Relaxed crystal structures

Mg2VF6 (P42/mnm), relaxed in r2SCAN:
{"group": "P4_2/mnm", "cell": {"a": 4.686, "c": 9.315}, "sites": [["Mg", "4e", 0, 0, 0.3333], ["V", "2a", 0, 0, 0], ["F", "4f", 0.3112, 0.3112, 0], ["F", "8j", 0.3, 0.3, 0.3269]]}

Mg2TiF6 (P42/mnm), relaxed in r2SCAN:
{"group": "P4_2/mnm", "cell": {"a": 4.706, "c": 9.44}, "sites": [["Mg", "4e", 0, 0, 0.3324], ["Ti", "2a", 0, 0, 0], ["F", "4f", 0.3132, 0.3132, 0], ["F", "8j", 0.2982, 0.2982, 0.3235]]}
